Relaxed structures: P42/mnm IrO2(100) on Fm-3m Rh2P(110)

3 cells of IrO2(100) on 2 of Rh2P(110), with [01-1] along [001]; the film is strained by +0.5% and +0.4% in the plane and −0.6% along its normal. The learned potential PET-MAD placed the film on the substrate, for up to three pairs of terminations. DFT then relaxed up to 6 Å on each side of the interface, with the rest of the substrate held and the rest of the film rigid, and the same atoms of each slab alone.

The interface (18 Ir, 36 O, 12 P and 24 Rh atoms), relaxed in r2SCAN+rVV10:
90
Lattice="0 5.498 0 -7.7754 0 0 0 0 38.4" pbc="T T F"
Rh -3.888 1.377 7.107
Rh 0 1.377 7.107
P -5.83 2.751 7.133
P -1.942 2.751 7.133
Rh -3.887 4.121 7.107
Rh 0 4.121 7.107
P -3.888 0.001 8.975
P 0 0.001 8.975
Rh -5.831 1.369 9.018
Rh -1.944 1.369 9.018
Rh -5.832 4.13 9.019
Rh -1.944 4.13 9.019
Rh -3.888 1.372 10.93
Rh 0 1.372 10.93
P -5.831 2.75 10.937
P -1.944 2.75 10.937
Rh -3.887 4.125 10.93
Rh 0 4.125 10.93
P -7.763 0 12.862
P -3.896 0.005 12.889
Rh -5.824 1.385 12.898
Rh -1.944 1.356 12.854
Rh -5.817 4.128 12.864
Rh -1.958 4.119 12.883
P -1.967 2.728 14.744
Rh -3.845 1.398 14.842
Rh -0.038 1.381 14.822
Rh -7.741 4.094 14.761
P -5.811 2.747 14.855
Rh -3.946 4.156 14.883
Rh -1.895 3.967 16.647
P -0.053 5.456 16.61
Rh -5.776 1.377 16.725
P -3.877 5.48 16.768
Rh -6.037 4.11 16.915
Rh -1.927 1.234 17.028
O -1.296 3.142 18.395
O -4.067 4.951 18.375
O -6.598 1.377 18.556
Ir -7.222 3.148 19.109
Ir -4.723 1.255 19.208
Ir -2.108 4.888 19.16
O -2.858 1.08 19.921
O -5.397 2.974 19.921
O -0.248 4.804 19.881
O -0.267 2.006 20.627
O -2.855 3.808 20.631
O -5.446 0.171 20.659
Ir -7.294 0.325 21.385
Ir -2.09 2.147 21.386
Ir -4.681 3.989 21.405
O -1.324 0.5 22.208
O -3.906 2.337 22.219
O -6.502 4.173 22.213
O -6.5 1.423 22.796
O -1.313 3.26 22.793
O -3.902 5.097 22.804
Ir -4.696 1.225 23.623
Ir -7.289 3.056 23.621
Ir -2.104 4.888 23.623
O -2.904 1.008 24.47
O -5.496 2.841 24.47
O -0.312 4.673 24.47
O -5.497 0.093 24.996
O -0.313 1.926 24.996
O -2.905 3.758 24.996
Ir -7.29 0.311 25.845
Ir -2.107 2.144 25.845
Ir -4.698 3.976 25.845
O -1.304 0.529 26.71
O -3.896 2.362 26.71
O -6.488 4.195 26.71
O -6.487 1.447 27.215
O -1.304 3.28 27.215
O -3.895 5.113 27.215
Ir -4.696 1.232 28.086
Ir -7.288 3.065 28.086
Ir -2.104 4.897 28.086
O -2.905 1.015 28.95
O -5.497 2.848 28.95
O -0.314 4.681 28.95
O -5.492 0.112 29.459
O -0.308 1.945 29.459
O -2.9 3.777 29.459
Ir -7.314 0.284 30.311
Ir -2.13 2.117 30.311
Ir -4.722 3.95 30.311
O -1.142 0.765 31.312
O -3.734 2.598 31.312
O -6.326 4.431 31.312

The strained slab of P42/mnm IrO2(100) alone (18 Ir and 36 O atoms), relaxed in r2SCAN+rVV10:
54
Lattice="0 5.498 0 -7.7754 0 0 0 0 26.88" pbc="T T F"
O -6.383 1.572 6.956
O -1.199 3.405 6.956
O -3.791 5.238 6.957
Ir -4.693 1.213 7.875
Ir -7.285 3.045 7.875
Ir -2.101 4.878 7.875
O -2.857 1.059 8.686
O -5.449 2.892 8.687
O -0.265 4.724 8.687
O -5.45 0.138 9.28
O -0.266 1.971 9.28
O -2.858 3.804 9.28
Ir -7.266 0.321 10.094
Ir -2.083 2.153 10.094
Ir -4.674 3.986 10.094
O -1.288 0.532 10.944
O -3.879 2.365 10.944
O -6.471 4.198 10.944
O -6.466 1.456 11.483
O -1.283 3.288 11.482
O -3.874 5.121 11.483
Ir -4.674 1.24 12.331
Ir -7.266 3.072 12.331
Ir -2.082 4.905 12.331
O -2.882 1.023 13.179
O -5.474 2.856 13.179
O -0.29 4.689 13.179
O -5.475 0.109 13.705
O -0.291 1.941 13.705
O -2.883 3.774 13.705
Ir -7.268 0.327 14.553
Ir -2.085 2.159 14.553
Ir -4.676 3.992 14.553
O -1.283 0.545 15.419
O -3.874 2.377 15.419
O -6.466 4.21 15.419
O -6.465 1.463 15.924
O -1.282 3.295 15.924
O -3.873 5.128 15.924
Ir -4.674 1.247 16.795
Ir -7.266 3.08 16.795
Ir -2.082 4.913 16.795
O -2.884 1.031 17.659
O -5.475 2.864 17.659
O -0.292 4.696 17.659
O -5.47 0.128 18.168
O -0.286 1.96 18.168
O -2.878 3.793 18.168
Ir -7.292 0.3 19.02
Ir -2.108 2.132 19.02
Ir -4.7 3.965 19.02
O -1.12 0.781 20.021
O -3.712 2.614 20.021
O -6.304 4.446 20.021
